Relaxed surfaces of Sr2C3 (C2/m)

Miller indices refer to the conventional cell with roughly a = 5.7 Å, b = 5.6 Å, c = 6.8 Å, beta = 128.0°. A slab's termination, or an adsorbate's site, needn't be the most stable one. Unless it was free, the lattice is the bulk crystal's, which may come from another functional.

A (010) slab (18 C and 12 Sr atoms), relaxed in r2SCAN+rVV10:
30
Lattice="5.5105 0 0 1.479 5.5491 0 0 0 29.4476" pbc="T T F"
C 0 0 7.74
C 4.65 1.021 7.749
Sr 2.039 1.709 7.725
Sr 4.95 3.84 7.725
C 2.339 4.528 7.749
Sr 4.264 1.027 10.514
C 1.673 1.82 10.495
C 0.74 2.775 10.496
C 5.317 3.729 10.495
Sr 2.726 4.522 10.514
C 0 0 13.324
C 4.591 0.968 13.324
Sr 1.997 1.75 13.316
Sr 4.993 3.799 13.316
C 2.398 4.581 13.324
Sr 4.253 1.025 16.131
C 1.659 1.806 16.124
C 0.74 2.775 16.124
C 5.331 3.743 16.124
Sr 2.736 4.524 16.131
Sr 1.986 1.748 18.933
Sr 5.003 3.801 18.933
C 0 0 18.952
C 4.577 0.955 18.952
C 2.412 4.594 18.952
Sr 4.211 1.065 21.723
C 1.6 1.753 21.698
C 0.74 2.775 21.708
C 5.39 3.796 21.698
Sr 2.779 4.484 21.723

A (001) slab (9 C and 6 Sr atoms), relaxed in r2SCAN+rVV10:
15
Lattice="4.0173 0 0 -0.0876 4.0163 0 0 0 29.003" pbc="T T F"
Sr 3.505 0.501 7.713
C 1.527 2.437 8.1
C 0.964 2.987 9.178
C 0.424 3.516 10.285
Sr 2.52 1.465 10.661
Sr 0.368 3.57 13.018
C 2.444 1.539 13.367
C 1.941 2.031 14.502
C 1.438 2.524 15.636
Sr 3.514 0.492 15.985
Sr 1.362 2.598 18.342
C 3.458 0.547 18.718
C 2.918 1.075 19.826
C 2.356 1.626 20.903
Sr 0.378 3.561 21.29

A (11-1) slab (12 C and 8 Sr atoms), relaxed in r2SCAN+rVV10:
20
Lattice="4.0173 0 0 -1.0144 5.4163 0 0 0 29.7348" pbc="T T F"
Sr 0.708 3.894 7.816
C 0.447 1.173 8.324
C 0.011 0.085 8.915
C 2.597 4.367 9.542
Sr 2.454 1.8 10.127
Sr 0.492 4.458 11.66
C 0.395 1.781 12.203
C -0.09 0.745 12.89
C 2.431 5.12 13.577
Sr 2.347 2.475 14.127
Sr 0.393 5.15 15.608
C 0.309 2.504 16.158
C -0.172 1.463 16.845
C 3.359 0.427 17.531
Sr 2.248 3.167 18.074
Sr 1.301 0.408 19.608
C 0.143 3.257 20.193
C -0.273 2.123 20.82
C 3.308 1.035 21.411
Sr 2.032 3.73 21.918
